Relaxed structures: Pm-3m SrTiO3(110) on P63mc PbI2(0001) [4H polytype]

4 cells of SrTiO3(110) on 5 of PbI2(0001), with [001] along [1-100]; the film is strained by +3.5% and +1.4% in the plane and −1.3% along its normal. The learned potential PET-MAD placed the film on the substrate, for up to three pairs of terminations. DFT then relaxed up to 6 Å on each side of the interface, with the rest of the substrate held and the rest of the film rigid, and the same atoms of each slab alone.

The interface (40 I, 84 O, 20 Pb, 28 Sr and 28 Ti atoms), relaxed in r2SCAN+rVV10:
200
Lattice="0 7.915 0 -11.4243 -3.9575 0 0 0 60.48" pbc="T T F"
I -6.857 -1.323 7.293
I -9.142 2.634 7.293
I -4.572 2.634 7.293
I -0.002 2.634 7.293
I -2.287 6.591 7.293
Pb -9.14 -2.643 9.178
Pb -6.855 1.314 9.178
Pb -2.286 1.314 9.178
Pb -4.57 5.272 9.178
Pb -0.001 5.272 9.178
I -9.143 -0.005 11.056
I -4.574 -0.005 11.056
I -6.858 3.953 11.056
I -2.289 3.953 11.056
I -0.004 7.91 11.056
I -9.139 -2.638 14.384
I -6.855 1.319 14.384
I -2.285 1.319 14.384
I -4.57 5.277 14.384
I 0 5.277 14.384
Pb -6.855 -1.319 16.266
Pb -9.139 2.638 16.266
Pb -4.57 2.638 16.266
Pb 0 2.638 16.266
Pb -2.285 6.596 16.266
I -9.139 0 18.147
I -4.57 0 18.147
I 0 0 18.147
I -6.855 3.957 18.147
I -2.285 3.958 18.147
I -6.855 -1.319 21.445
I -9.139 2.638 21.445
I -4.57 2.638 21.445
I 0 2.638 21.445
I -2.285 6.596 21.445
Pb -9.139 -2.638 23.327
Pb -6.855 1.319 23.327
Pb -2.285 1.319 23.327
Pb -4.57 5.277 23.327
Pb 0 5.277 23.327
I -9.139 0 25.208
I -4.57 0 25.208
I 0 0 25.208
I -6.855 3.957 25.208
I -2.285 3.958 25.208
I -6.853 1.237 28.468
I -2.237 1.3 28.489
I -0.046 5.269 28.477
I -9.104 -2.582 28.56
I -4.628 5.357 28.551
Pb -9.119 2.615 30.287
Pb -4.576 2.647 30.283
Pb -0.031 2.659 30.408
Pb -2.267 6.573 30.4
Pb -6.87 -1.316 30.53
I -11.33 3.949 32.19
I -6.852 3.891 32.162
I -2.38 3.949 32.219
I -4.494 0.056 32.316
I -9.24 0.053 32.358
O -6.728 -1.959 34.769
O -6.721 1.952 34.787
O -1.011 1.998 34.776
O -1.016 5.913 34.776
O -8.523 3.953 35.747
Ti -8.102 -1.982 35.837
Sr -11.143 0 35.783
O -8.504 -0.005 35.836
Sr -5.441 -0.004 35.783
O -2.783 -0.004 35.795
Ti -8.103 1.977 35.842
Ti -2.39 1.978 35.837
Sr -11.164 3.956 35.787
Sr -5.451 3.955 35.805
O -2.828 3.953 35.784
Ti -2.392 5.929 35.839
O -10.072 -1.994 36.972
O -10.073 1.982 36.971
O -4.361 1.971 36.975
O -4.359 5.938 36.975
O -7.149 -2.014 37.365
O -7.155 2.009 37.374
O -1.441 1.982 37.369
O -1.441 5.918 37.37
Ti -11.132 -1.957 38.505
O -11.228 -0.013 38.519
O -5.542 -0.003 38.517
Ti -11.132 1.997 38.506
Ti -5.42 1.974 38.508
O -11.245 3.944 38.523
O -5.507 3.955 38.53
Ti -5.419 5.932 38.508
Sr -8.286 -0.001 38.568
Sr -2.577 -0.002 38.569
Sr -8.302 3.959 38.578
Sr -2.586 3.954 38.573
O -9.727 -1.987 39.806
O -9.727 1.974 39.806
O -4.015 1.967 39.807
O -4.015 5.942 39.807
O -6.888 -1.983 39.949
O -6.886 1.977 39.953
O -1.175 1.974 39.95
O -1.175 5.925 39.95
Ti -8.31 -1.982 41.244
Sr -11.166 -0.003 41.244
O -8.31 -0.004 41.244
Sr -5.454 -0.004 41.244
O -2.598 -0.003 41.244
Ti -8.31 1.975 41.244
Ti -2.598 1.975 41.244
Sr -11.166 3.954 41.244
O -8.31 3.954 41.244
Sr -5.454 3.954 41.244
O -2.598 3.954 41.244
Ti -2.598 5.933 41.244
O -9.738 -1.982 42.605
O -6.882 -1.982 42.605
O -9.738 1.975 42.605
O -6.882 1.975 42.605
O -4.026 1.975 42.605
O -1.17 1.975 42.605
O -4.026 5.933 42.605
O -1.17 5.933 42.605
Ti -11.166 -1.982 43.967
O -11.166 -0.003 43.967
Sr -8.31 -0.004 43.967
O -5.454 -0.004 43.967
Sr -2.598 -0.003 43.967
Ti -11.166 1.975 43.967
Ti -5.454 1.975 43.967
O -11.166 3.954 43.967
Sr -8.31 3.954 43.967
O -5.454 3.954 43.967
Sr -2.598 3.954 43.967
Ti -5.454 5.933 43.967
O -9.738 -1.982 45.328
O -6.882 -1.982 45.328
O -9.738 1.975 45.328
O -6.882 1.975 45.328
O -4.026 1.975 45.328
O -1.17 1.975 45.328
O -4.026 5.933 45.328
O -1.17 5.933 45.328
Ti -8.31 -1.982 46.69
Sr -11.166 -0.003 46.69
O -8.31 -0.004 46.69
Sr -5.454 -0.004 46.69
O -2.598 -0.003 46.69
Ti -8.31 1.975 46.69
Ti -2.598 1.975 46.69
Sr -11.166 3.954 46.69
O -8.31 3.954 46.69
Sr -5.454 3.954 46.69
O -2.598 3.954 46.69
Ti -2.598 5.933 46.69
O -9.738 -1.982 48.051
O -6.882 -1.982 48.051
O -9.738 1.975 48.051
O -6.882 1.975 48.051
O -4.026 1.975 48.051
O -1.17 1.975 48.051
O -4.026 5.933 48.051
O -1.17 5.933 48.051
Ti -11.09 -1.986 49.418
O -11.188 -0.001 49.411
Sr -8.249 -0.006 49.387
O -5.475 -0.001 49.411
Sr -2.537 -0.006 49.387
Ti -11.09 1.972 49.418
Ti -5.378 1.972 49.418
O -11.188 3.956 49.411
Sr -8.249 3.951 49.387
O -5.475 3.956 49.411
Sr -2.537 3.951 49.387
Ti -5.378 5.929 49.418
O -7.075 -1.983 50.618
O -7.075 1.975 50.618
O -1.363 1.975 50.618
O -1.363 5.932 50.618
O -9.975 -1.981 50.914
O -9.975 1.977 50.914
O -4.263 1.977 50.914
O -4.263 5.934 50.914
Sr -11.052 -0.003 52.123
Sr -5.34 -0.002 52.123
Sr -11.052 3.955 52.123
Sr -5.34 3.955 52.123
Ti -7.992 -1.98 52.163
O -8.454 -0.003 52.238
O -2.742 -0.003 52.238
Ti -7.992 1.978 52.163
Ti -2.28 1.978 52.163
O -8.454 3.955 52.238
O -2.742 3.955 52.238
Ti -2.28 5.935 52.163
O -6.592 -1.984 53.187
O -6.592 1.974 53.187
O -0.88 1.974 53.187
O -0.88 5.931 53.187

The strained slab of Pm-3m SrTiO3(110) alone (84 O, 28 Sr and 28 Ti atoms), relaxed in r2SCAN+rVV10:
140
Lattice="0 7.915 0 -11.4243 -3.9575 0 0 0 32" pbc="T T F"
O -6.693 -1.983 6.8
O -6.693 1.975 6.8
O -0.98 1.976 6.8
O -0.981 5.933 6.8
Ti -8.082 -1.982 7.84
Sr -11.146 -0.001 7.827
O -8.514 -0.004 7.779
Sr -5.435 -0.004 7.827
O -2.803 -0.005 7.778
Ti -8.082 1.976 7.84
Ti -2.37 1.975 7.84
Sr -11.146 3.956 7.827
O -8.515 3.953 7.778
Sr -5.435 3.954 7.827
O -2.803 3.953 7.779
Ti -2.37 5.932 7.84
O -10.061 -1.985 9.006
O -10.06 1.972 9.006
O -4.348 1.975 9.007
O -4.348 5.932 9.007
O -7.149 -1.982 9.384
O -7.149 1.976 9.384
O -1.437 1.971 9.384
O -1.437 5.929 9.384
Ti -11.132 -1.958 10.532
O -11.242 -0.015 10.543
O -5.53 -0.004 10.543
Ti -11.132 2 10.532
Ti -5.42 1.978 10.532
O -11.242 3.943 10.543
O -5.53 3.953 10.543
Ti -5.42 5.935 10.532
Sr -8.293 0.001 10.59
Sr -2.583 -0.002 10.59
Sr -8.294 3.958 10.59
Sr -2.583 3.955 10.59
O -9.734 -1.986 11.834
O -9.734 1.971 11.834
O -4.022 1.975 11.834
O -4.022 5.932 11.834
O -6.894 -1.983 11.971
O -6.894 1.974 11.971
O -1.182 1.97 11.971
O -1.182 5.928 11.971
Ti -8.314 -1.983 13.269
Sr -11.17 -0.004 13.269
O -8.314 -0.004 13.269
Sr -5.458 -0.004 13.269
O -2.602 -0.004 13.269
Ti -8.314 1.974 13.269
Ti -2.602 1.974 13.269
Sr -11.17 3.953 13.269
O -8.314 3.953 13.269
Sr -5.458 3.953 13.269
O -2.602 3.953 13.269
Ti -2.602 5.932 13.269
O -9.742 -1.983 14.63
O -6.886 -1.983 14.63
O -9.742 1.974 14.63
O -6.886 1.974 14.63
O -4.03 1.974 14.63
O -1.174 1.974 14.63
O -4.03 5.932 14.63
O -1.174 5.932 14.63
Ti -11.17 -1.983 15.992
O -11.17 -0.004 15.992
Sr -8.314 -0.004 15.992
O -5.458 -0.004 15.992
Sr -2.602 -0.004 15.992
Ti -11.17 1.974 15.992
Ti -5.458 1.974 15.992
O -11.17 3.953 15.992
Sr -8.314 3.953 15.992
O -5.458 3.953 15.992
Sr -2.602 3.953 15.992
Ti -5.458 5.932 15.992
O -9.742 -1.983 17.353
O -6.886 -1.983 17.353
O -9.742 1.974 17.353
O -6.886 1.974 17.353
O -4.03 1.974 17.353
O -1.174 1.974 17.353
O -4.03 5.932 17.353
O -1.174 5.932 17.353
Ti -8.314 -1.983 18.715
Sr -11.17 -0.004 18.715
O -8.314 -0.004 18.715
Sr -5.458 -0.004 18.715
O -2.602 -0.004 18.715
Ti -8.314 1.974 18.715
Ti -2.602 1.974 18.715
Sr -11.17 3.953 18.715
O -8.314 3.953 18.715
Sr -5.458 3.953 18.715
O -2.602 3.953 18.715
Ti -2.602 5.932 18.715
O -9.742 -1.983 20.076
O -6.886 -1.983 20.076
O -9.742 1.974 20.076
O -6.886 1.974 20.076
O -4.03 1.974 20.076
O -1.174 1.974 20.076
O -4.03 5.932 20.076
O -1.174 5.932 20.076
Ti -11.094 -1.987 21.444
O -11.191 -0.002 21.436
Sr -8.253 -0.007 21.412
O -5.479 -0.002 21.436
Sr -2.541 -0.007 21.412
Ti -11.094 1.971 21.444
Ti -5.381 1.971 21.444
O -11.191 3.955 21.436
Sr -8.253 3.95 21.412
O -5.479 3.956 21.436
Sr -2.541 3.95 21.412
Ti -5.381 5.928 21.444
O -7.078 -1.984 22.643
O -7.078 1.974 22.643
O -1.366 1.974 22.643
O -1.366 5.931 22.643
O -9.978 -1.982 22.939
O -9.978 1.976 22.939
O -4.266 1.976 22.939
O -4.266 5.933 22.939
Sr -11.055 -0.003 24.148
Sr -5.343 -0.003 24.148
Sr -11.055 3.954 24.148
Sr -5.343 3.954 24.148
Ti -7.995 -1.981 24.188
Ti -7.995 1.977 24.188
Ti -2.283 1.977 24.188
Ti -2.283 5.934 24.188
O -8.457 -0.004 24.263
O -2.745 -0.004 24.263
O -8.457 3.954 24.263
O -2.745 3.954 24.263
O -6.595 -1.984 25.212
O -6.595 1.973 25.212
O -0.883 1.973 25.212
O -0.883 5.93 25.212
